Relaxed structures from a DFT study of As on Ge's site at the 90° Shockley partial in Ge (Fd-3m)

They can include metastable forms and reference structures, such as a clean host or a free molecule. Learned potentials proposed many of the starting structures, and made any amorphous part.

The host after the guest has left (Ge576), relaxed in r2SCAN:
576
Lattice="19.6782 -19.7375 0.0104 21.9969 19.7375 -0.0297 0 0 16.0607" pbc="T T T"
Ge 20.502 -16.858 0.038
Ge 22.782 -16.026 0.027
Ge 22.687 -13.572 0.014
Ge 15.743 -13.548 0.03
Ge 18.06 -12.729 0.024
Ge 24.965 -12.716 0.004
Ge 11.01 -10.291 0.029
Ge 18.022 -10.262 0.013
Ge 13.348 -9.446 0.004
Ge 20.343 -9.449 0.003
Ge 15.731 -6.152 -0.001
Ge 8.608 -6.145 0.02
Ge 8.522 -3.669 0.009
Ge 3.817 -2.882 0.04
Ge 18.524 -0.421 -0.009
Ge 7.674 2.913 0
Ge 35.53 2.877 0.04
Ge 14.362 3.019 0.007
Ge 37.84 3.723 0.019
Ge 16.664 3.769 -0.011
Ge 30.675 6.044 0.043
Ge 16.721 6.206 -0.005
Ge 23.616 6.164 -0.016
Ge 33.012 6.941 0.015
Ge 19.026 7.014 -0.012
Ge 25.961 6.967 -0.011
Ge 25.985 9.437 -0.002
Ge 19.04 9.464 0.002
Ge 14.448 10.263 0.012
Ge 21.345 10.286 -0.005
Ge 28.319 10.251 0.017
Ge 14.409 12.698 0.044
Ge 21.303 12.744 0.008
Ge 28.287 12.732 0.007
Ge 16.682 13.557 0.024
Ge 23.611 13.562 0.004
Ge 23.509 16.023 0.013
Ge 18.851 16.857 0.036
Ge 36.262 -3.727 0.059
Ge 31.752 -3.015 0.134
Ge 3.489 -0.418 0.104
Ge 38.203 -0.419 0.072
Ge 1.124 0.414 0.067
Ge 7.949 0.445 0.083
Ge 35.844 0.413 0.101
Ge 30.682 3.519 0.079
Ge 13.926 0.642 0.265
Ge 31.311 -0.636 0.586
Ge 11.607 0.648 1.302
Ge 28.951 -0.656 1.596
Ge 11.046 3 1.838
Ge 12.196 -6.079 1.949
Ge 26.179 -3.766 1.946
Ge 12.23 -3.575 1.877
Ge 28.49 -3.038 1.933
Ge 24.349 0.408 1.885
Ge 27.079 3.631 1.946
Ge 8.717 7.059 1.93
Ge 19.345 -16.009 2.047
Ge 19.238 -13.551 2.031
Ge 26.124 -13.534 1.997
Ge 14.56 -12.731 2.041
Ge 21.539 -12.734 2.02
Ge 14.529 -10.252 2.022
Ge 21.497 -10.278 2.009
Ge 28.374 -10.258 1.967
Ge 23.798 -9.455 2.001
Ge 30.691 -9.508 1.99
Ge 9.842 -9.433 2.038
Ge 16.862 -9.433 2.025
Ge 30.676 -7.092 1.986
Ge 16.884 -6.96 2.02
Ge 23.814 -7.007 1.989
Ge 9.841 -6.924 2.023
Ge 19.227 -6.155 2.007
Ge 26.121 -6.211 1.968
Ge 19.33 -3.691 2.003
Ge 21.678 -2.868 1.98
Ge 14.676 -2.813 1.98
Ge 21.976 -0.414 1.963
Ge 17.493 0.429 2.021
Ge 39.364 0.435 2.041
Ge 4.263 2.883 2.028
Ge 17.723 2.886 2
Ge 24.675 2.86 1.961
Ge 20.046 3.712 1.99
Ge 34.313 3.677 2.049
Ge 6.509 3.763 1.985
Ge 13.275 3.897 1.988
Ge 27.144 6.116 1.979
Ge 20.147 6.17 1.995
Ge 34.233 6.152 2.025
Ge 13.3 6.301 2
Ge 29.507 6.908 2.04
Ge 15.607 7.043 2.002
Ge 22.469 6.996 1.991
Ge 29.515 9.418 2.021
Ge 15.603 9.472 2.015
Ge 22.497 9.459 2.003
Ge 17.894 10.294 2.008
Ge 24.821 10.276 2.003
Ge 17.848 12.74 2.02
Ge 24.789 12.744 2.013
Ge 20.138 13.566 2.017
Ge 27.11 13.576 2.015
Ge 20.032 16.019 2.026
Ge 22.315 16.85 2.019
Ge 22.009 19.314 2.031
Ge 17.051 -16.837 2.057
Ge 32.949 -6.244 2.072
Ge 32.894 -3.809 2.126
Ge 5.024 -3.692 2.052
Ge 35.125 -2.895 2.078
Ge 7.347 -2.829 2.055
Ge 15.178 -0.383 2.075
Ge 4.663 0.431 2.11
Ge 31.996 2.766 2.115
Ge 7.078 -0.359 2.208
Ge 34.785 -0.437 2.17
Ge 32.409 0.327 2.518
Ge 11.737 -0.356 3.608
Ge 27.912 0.324 3.693
Ge 11.124 -2.764 3.913
Ge 25.509 -0.43 3.85
Ge 28.259 2.777 3.944
Ge 9.888 3.847 3.86
Ge 9.874 6.27 3.914
Ge 22.793 -16.011 4.047
Ge 22.693 -13.56 4.03
Ge 15.763 -13.542 4.048
Ge 18.076 -12.722 4.041
Ge 24.98 -12.732 4.016
Ge 11.014 -10.287 4.045
Ge 18.037 -10.259 4.028
Ge 24.938 -10.289 4.006
Ge 27.231 -9.472 3.982
Ge 13.343 -9.413 4.021
Ge 20.356 -9.444 4.018
Ge 20.385 -6.983 4.008
Ge 27.23 -7.046 3.981
Ge 13.352 -6.912 3.993
Ge 29.541 -6.315 3.986
Ge 22.705 -6.156 3.997
Ge 8.677 -6.055 4.042
Ge 15.715 -6.121 4.026
Ge 29.552 -3.911 3.962
Ge 22.813 -3.696 3.98
Ge 15.788 -3.64 4.027
Ge 8.662 -3.533 4.035
Ge 18.183 -2.856 4.012
Ge 25.141 -2.876 3.953
Ge 1.138 0.425 4.05
Ge 20.88 0.422 4.001
Ge 14.297 2.909 3.971
Ge 21.175 2.878 3.991
Ge 7.621 3.012 4.02
Ge 16.608 3.718 4.002
Ge 23.529 3.699 3.97
Ge 37.866 3.734 4.039
Ge 16.698 6.172 4.007
Ge 23.628 6.167 3.989
Ge 33.022 6.947 4.032
Ge 19.007 6.993 4.001
Ge 25.977 6.97 3.984
Ge 12.162 7.066 4.005
Ge 19.03 9.446 4.009
Ge 12.153 9.483 4.009
Ge 26.004 9.453 4.002
Ge 14.457 10.265 4.025
Ge 21.335 10.275 4.011
Ge 28.343 10.289 4.017
Ge 21.295 12.733 4.022
Ge 28.334 12.788 4.016
Ge 16.703 13.553 4.032
Ge 23.599 13.554 4.019
Ge 23.49 16.012 4.026
Ge 18.885 16.855 4.04
Ge 20.514 -16.848 4.057
Ge 36.298 -3.736 4.059
Ge 3.789 -2.889 4.051
Ge 3.466 -0.424 4.06
Ge 18.505 -0.403 4.067
Ge 38.317 -0.413 4.068
Ge 14.034 0.448 4.054
Ge 36 0.437 4.07
Ge 35.564 2.885 4.054
Ge 30.711 3.514 4.094
Ge 30.688 6.041 4.058
Ge 14.431 12.693 4.053
Ge 31.785 -3.028 4.169
Ge 8.04 0.623 4.313
Ge 31.397 -0.649 4.671
Ge 10.354 0.635 5.347
Ge 29.017 -0.627 5.629
Ge 28.519 -2.999 5.95
Ge 24.412 0.409 5.897
Ge 10.923 2.976 5.869
Ge 27.065 3.646 5.945
Ge 8.733 7.042 5.948
Ge 26.123 -13.515 6.038
Ge 21.543 -12.731 6.042
Ge 21.503 -10.273 6.029
Ge 28.384 -10.263 5.985
Ge 14.534 -10.248 6.027
Ge 30.684 -9.464 6.02
Ge 9.839 -9.437 6.049
Ge 16.867 -9.434 6.032
Ge 23.806 -9.448 6.013
Ge 16.894 -6.966 6.02
Ge 23.827 -6.997 6.005
Ge 30.678 -7.043 6.021
Ge 9.839 -6.932 6.046
Ge 19.237 -6.157 6.013
Ge 26.135 -6.189 5.987
Ge 12.188 -6.084 6.016
Ge 5.004 -3.713 6.048
Ge 19.348 -3.696 6.002
Ge 26.205 -3.746 5.971
Ge 12.215 -3.582 5.988
Ge 21.699 -2.865 5.987
Ge 7.306 -2.824 6.033
Ge 22.044 -0.417 5.968
Ge 4.268 2.897 6.046
Ge 17.711 2.882 6.011
Ge 24.678 2.865 5.968
Ge 13.235 3.74 5.989
Ge 20.044 3.706 5.996
Ge 6.519 3.787 6.049
Ge 27.137 6.126 5.986
Ge 13.27 6.184 5.995
Ge 20.144 6.168 6.006
Ge 34.246 6.158 6.04
Ge 29.491 6.936 6.029
Ge 15.572 6.999 6.014
Ge 22.472 6.986 6
Ge 15.587 9.442 6.03
Ge 22.495 9.449 6.014
Ge 29.507 9.434 6.023
Ge 17.888 10.263 6.018
Ge 24.82 10.261 6.013
Ge 17.854 12.709 6.026
Ge 24.781 12.73 6.023
Ge 20.14 13.558 6.033
Ge 27.1 13.557 6.023
Ge 20.043 16.014 6.043
Ge 22.328 16.851 6.041
Ge 17.05 -16.843 6.085
Ge 19.346 -16.012 6.071
Ge 19.241 -13.552 6.053
Ge 14.568 -12.725 6.05
Ge 32.976 -6.263 6.082
Ge 32.951 -3.842 6.135
Ge 35.169 -2.902 6.065
Ge 14.63 -2.81 6.06
Ge 6.791 -0.387 6.144
Ge 34.968 -0.426 6.076
Ge 4.485 0.428 6.097
Ge 17.323 0.437 6.074
Ge 39.428 0.435 6.066
Ge 32.028 2.78 6.139
Ge 34.338 3.683 6.069
Ge 22.082 19.324 6.058
Ge 14.897 -0.343 6.191
Ge 32.673 0.371 6.466
Ge 10.219 -0.392 7.627
Ge 27.973 0.341 7.742
Ge 10.842 -2.803 7.921
Ge 25.542 -0.432 7.885
Ge 28.232 2.805 7.944
Ge 9.889 3.836 7.909
Ge 22.7 -13.558 8.049
Ge 24.978 -12.694 8.037
Ge 18.026 -10.261 8.045
Ge 24.949 -10.251 8.024
Ge 13.346 -9.445 8.035
Ge 20.348 -9.443 8.035
Ge 27.25 -9.434 7.992
Ge 13.376 -6.958 8.006
Ge 20.377 -6.98 8.026
Ge 27.268 -6.993 7.998
Ge 15.731 -6.152 8.029
Ge 22.702 -6.158 8.012
Ge 29.573 -6.193 8.018
Ge 36.31 -3.787 8.048
Ge 8.518 -3.668 8.041
Ge 15.834 -3.683 8.022
Ge 22.81 -3.696 7.999
Ge 29.612 -3.746 8.013
Ge 18.208 -2.871 8.009
Ge 25.145 -2.874 7.977
Ge 18.543 -0.42 8.003
Ge 20.889 0.421 7.96
Ge 7.672 2.913 8.032
Ge 21.171 2.875 7.998
Ge 14.364 3.017 8.034
Ge 30.639 3.586 8.049
Ge 23.525 3.694 7.982
Ge 16.664 3.773 8.016
Ge 30.663 6.087 8.037
Ge 16.721 6.212 8.023
Ge 23.621 6.157 8.004
Ge 9.866 6.258 7.957
Ge 33.006 6.945 8.037
Ge 12.165 7.031 7.996
Ge 19.027 7.017 8.017
Ge 25.969 6.953 8.002
Ge 25.986 9.429 8.02
Ge 12.158 9.451 7.999
Ge 19.039 9.467 8.031
Ge 28.319 10.246 8.036
Ge 14.455 10.254 8.044
Ge 21.347 10.284 8.026
Ge 21.303 12.741 8.041
Ge 28.285 12.729 8.034
Ge 16.71 13.516 8.034
Ge 23.611 13.56 8.038
Ge 23.507 16.02 8.05
Ge 20.514 -16.852 8.082
Ge 22.793 -16.016 8.065
Ge 15.744 -13.554 8.066
Ge 18.062 -12.727 8.059
Ge 11.01 -10.288 8.059
Ge 8.605 -6.144 8.051
Ge 3.816 -2.884 8.077
Ge 38.349 -0.429 8.072
Ge 1.141 0.418 8.137
Ge 7.94 0.445 8.117
Ge 36.05 0.389 8.073
Ge 35.54 2.83 8.083
Ge 37.839 3.719 8.066
Ge 14.427 12.684 8.081
Ge 18.884 16.839 8.053
Ge 31.919 -2.983 8.174
Ge 3.498 -0.418 8.158
Ge 13.923 0.641 8.291
Ge 32.498 -0.649 8.726
Ge 11.606 0.648 9.33
Ge 12.23 -3.575 9.906
Ge 34.763 -0.627 9.873
Ge 28.789 -0.454 9.894
Ge 24.338 0.407 9.894
Ge 11.047 2.999 9.867
Ge 26.125 -13.533 10.028
Ge 21.501 -10.275 10.039
Ge 28.374 -10.257 9.995
Ge 30.687 -9.505 10.012
Ge 23.804 -9.442 10.032
Ge 30.674 -7.088 10.011
Ge 16.872 -6.978 10.048
Ge 23.828 -6.99 10.02
Ge 19.217 -6.166 10.034
Ge 26.137 -6.173 10.004
Ge 12.194 -6.08 9.978
Ge 19.324 -3.698 10.027
Ge 26.226 -3.72 9.992
Ge 21.672 -2.872 10.002
Ge 28.537 -2.917 10.021
Ge 14.676 -2.813 10.007
Ge 21.967 -0.417 9.974
Ge 17.501 0.429 10.035
Ge 17.729 2.887 10.024
Ge 24.666 2.858 9.986
Ge 27.062 3.637 9.978
Ge 20.054 3.711 10.013
Ge 6.511 3.763 10.018
Ge 13.278 3.893 10.015
Ge 27.137 6.119 10.008
Ge 34.162 6.058 10.043
Ge 20.15 6.171 10.024
Ge 13.303 6.296 10.025
Ge 15.609 7.04 10.035
Ge 22.475 6.991 10.017
Ge 8.717 7.059 9.959
Ge 29.509 9.422 10.046
Ge 22.498 9.454 10.034
Ge 17.896 10.291 10.044
Ge 24.824 10.267 10.032
Ge 24.788 12.737 10.046
Ge 27.111 13.567 10.047
Ge 17.044 -16.854 10.096
Ge 19.339 -16.015 10.085
Ge 19.234 -13.557 10.065
Ge 14.506 -12.789 10.067
Ge 21.537 -12.732 10.052
Ge 14.502 -10.292 10.051
Ge 16.84 -9.458 10.053
Ge 9.838 -9.434 10.066
Ge 9.84 -6.925 10.052
Ge 32.958 -6.29 10.123
Ge 5.022 -3.699 10.087
Ge 35.204 -3.018 10.08
Ge 7.344 -2.832 10.089
Ge 15.184 -0.383 10.095
Ge 39.331 0.416 10.12
Ge 31.71 2.771 10.132
Ge 4.267 2.882 10.065
Ge 34.174 3.536 10.063
Ge 29.497 6.918 10.061
Ge 15.605 9.469 10.052
Ge 17.848 12.736 10.061
Ge 20.137 13.561 10.054
Ge 20.026 16.012 10.066
Ge 22.309 16.846 10.06
Ge 21.991 19.308 10.097
Ge 32.943 -3.871 10.181
Ge 7.078 -0.361 10.248
Ge 4.664 0.43 10.159
Ge 31.064 0.37 10.383
Ge 11.745 -0.356 11.635
Ge 11.127 -2.763 11.942
Ge 25.317 -0.434 11.946
Ge 27.625 0.369 11.865
Ge 9.89 3.844 11.889
Ge 9.874 6.266 11.941
Ge 24.975 -12.737 12.044
Ge 24.932 -10.294 12.034
Ge 20.337 -9.463 12.045
Ge 27.224 -9.48 12.009
Ge 13.332 -9.425 12.048
Ge 27.219 -7.054 12.01
Ge 20.366 -7.001 12.035
Ge 13.347 -6.92 12.02
Ge 29.529 -6.329 12.009
Ge 22.684 -6.172 12.024
Ge 29.547 -3.925 12.005
Ge 22.783 -3.715 12.007
Ge 18.178 -2.86 12.037
Ge 25.1 -2.893 11.989
Ge 35.642 0.339 12.036
Ge 20.863 0.422 12.018
Ge 28.159 2.797 12.027
Ge 14.302 2.908 12
Ge 21.172 2.876 12.02
Ge 7.625 3.008 12.05
Ge 16.615 3.714 12.031
Ge 23.526 3.699 12.002
Ge 16.702 6.169 12.038
Ge 23.629 6.166 12.021
Ge 19.01 6.993 12.035
Ge 25.979 6.968 12.021
Ge 12.163 7.056 12.028
Ge 19.028 9.449 12.049
Ge 26.005 9.449 12.036
Ge 12.152 9.47 12.027
Ge 21.335 10.273 12.045
Ge 20.511 -16.855 12.09
Ge 22.79 -16.016 12.078
Ge 15.721 -13.585 12.071
Ge 22.688 -13.565 12.059
Ge 18.042 -12.753 12.067
Ge 11.004 -10.301 12.069
Ge 18.016 -10.285 12.055
Ge 8.678 -6.058 12.072
Ge 15.709 -6.127 12.053
Ge 36.292 -3.756 12.128
Ge 15.784 -3.645 12.054
Ge 8.664 -3.536 12.065
Ge 3.784 -2.894 12.087
Ge 3.453 -0.43 12.105
Ge 18.494 -0.405 12.087
Ge 38.096 -0.436 12.073
Ge 1.115 0.417 12.107
Ge 14.044 0.447 12.08
Ge 35.47 2.822 12.057
Ge 37.798 3.682 12.055
Ge 30.644 6.076 12.105
Ge 32.996 6.926 12.057
Ge 14.456 10.251 12.069
Ge 28.345 10.279 12.054
Ge 14.424 12.676 12.111
Ge 21.29 12.732 12.06
Ge 28.336 12.78 12.05
Ge 16.692 13.537 12.083
Ge 23.597 13.549 12.053
Ge 23.483 16.008 12.063
Ge 18.864 16.855 12.079
Ge 31.763 -3.002 12.176
Ge 30.596 3.575 12.163
Ge 8.053 0.621 12.343
Ge 31.157 -0.65 12.646
Ge 10.365 0.636 13.376
Ge 28.842 -0.69 13.667
Ge 10.927 2.978 13.899
Ge 28.377 -10.279 14.01
Ge 23.785 -9.472 14.04
Ge 30.681 -9.498 14.038
Ge 30.665 -7.087 14.032
Ge 16.884 -6.976 14.049
Ge 23.796 -7.025 14.031
Ge 19.224 -6.167 14.042
Ge 26.098 -6.228 14.014
Ge 12.189 -6.087 14.044
Ge 26.144 -3.793 13.998
Ge 19.329 -3.705 14.032
Ge 12.217 -3.584 14.017
Ge 28.444 -3.073 13.981
Ge 21.672 -2.876 14.017
Ge 21.955 -0.421 14.019
Ge 24.276 0.425 13.967
Ge 17.711 2.878 14.043
Ge 24.644 2.872 14.022
Ge 13.238 3.74 14.018
Ge 20.044 3.702 14.029
Ge 27.03 3.667 14.03
Ge 27.124 6.14 14.043
Ge 13.27 6.184 14.025
Ge 20.146 6.165 14.039
Ge 8.73 7.03 13.975
Ge 15.575 6.993 14.048
Ge 22.472 6.984 14.033
Ge 22.496 9.448 14.047
Ge 24.821 10.26 14.046
Ge 17.014 -16.858 14.096
Ge 19.319 -16.031 14.09
Ge 19.221 -13.57 14.077
Ge 26.12 -13.523 14.066
Ge 14.546 -12.743 14.076
Ge 21.525 -12.749 14.067
Ge 14.522 -10.262 14.054
Ge 21.484 -10.292 14.055
Ge 9.838 -9.443 14.079
Ge 16.856 -9.446 14.059
Ge 9.84 -6.937 14.075
Ge 32.938 -6.246 14.117
Ge 5.008 -3.717 14.078
Ge 35.107 -2.903 14.122
Ge 7.31 -2.827 14.062
Ge 14.631 -2.811 14.09
Ge 4.498 0.426 14.122
Ge 17.326 0.434 14.106
Ge 39.266 0.407 14.082
Ge 4.269 2.893 14.073
Ge 34.291 3.661 14.084
Ge 6.52 3.782 14.077
Ge 34.22 6.139 14.065
Ge 29.485 6.933 14.1
Ge 15.587 9.434 14.069
Ge 29.505 9.431 14.074
Ge 17.882 10.27 14.061
Ge 17.84 12.722 14.082
Ge 24.783 12.728 14.054
Ge 20.127 13.566 14.069
Ge 27.103 13.554 14.055
Ge 20.023 16.026 14.087
Ge 22.311 16.851 14.075
Ge 21.981 19.315 14.08
Ge 32.881 -3.813 14.17
Ge 34.691 -0.456 14.195
Ge 6.801 -0.388 14.172
Ge 14.899 -0.343 14.222
Ge 31.958 2.79 14.152
Ge 32.325 0.348 14.512
Ge 10.227 -0.392 15.656
Ge 27.843 0.304 15.743
Ge 25.448 -0.437 15.905
Ge 9.891 3.836 15.939
Ge 27.224 -9.483 16.018
Ge 27.218 -7.058 16.02
Ge 13.375 -6.958 16.035
Ge 29.527 -6.326 16.032
Ge 22.688 -6.17 16.041
Ge 29.527 -3.925 16.004
Ge 22.783 -3.709 16.029
Ge 18.204 -2.874 16.045
Ge 25.105 -2.888 15.999
Ge 10.846 -2.804 15.95
Ge 20.86 0.422 16.023
Ge 28.235 2.762 15.99
Ge 21.159 2.875 16.041
Ge 23.509 3.702 16.033
Ge 9.865 6.257 15.987
Ge 12.165 7.03 16.027
Ge 12.154 9.449 16.031
Ge 24.926 -10.281 16.052
Ge 20.366 -6.987 16.056
Ge 15.831 -3.683 16.055
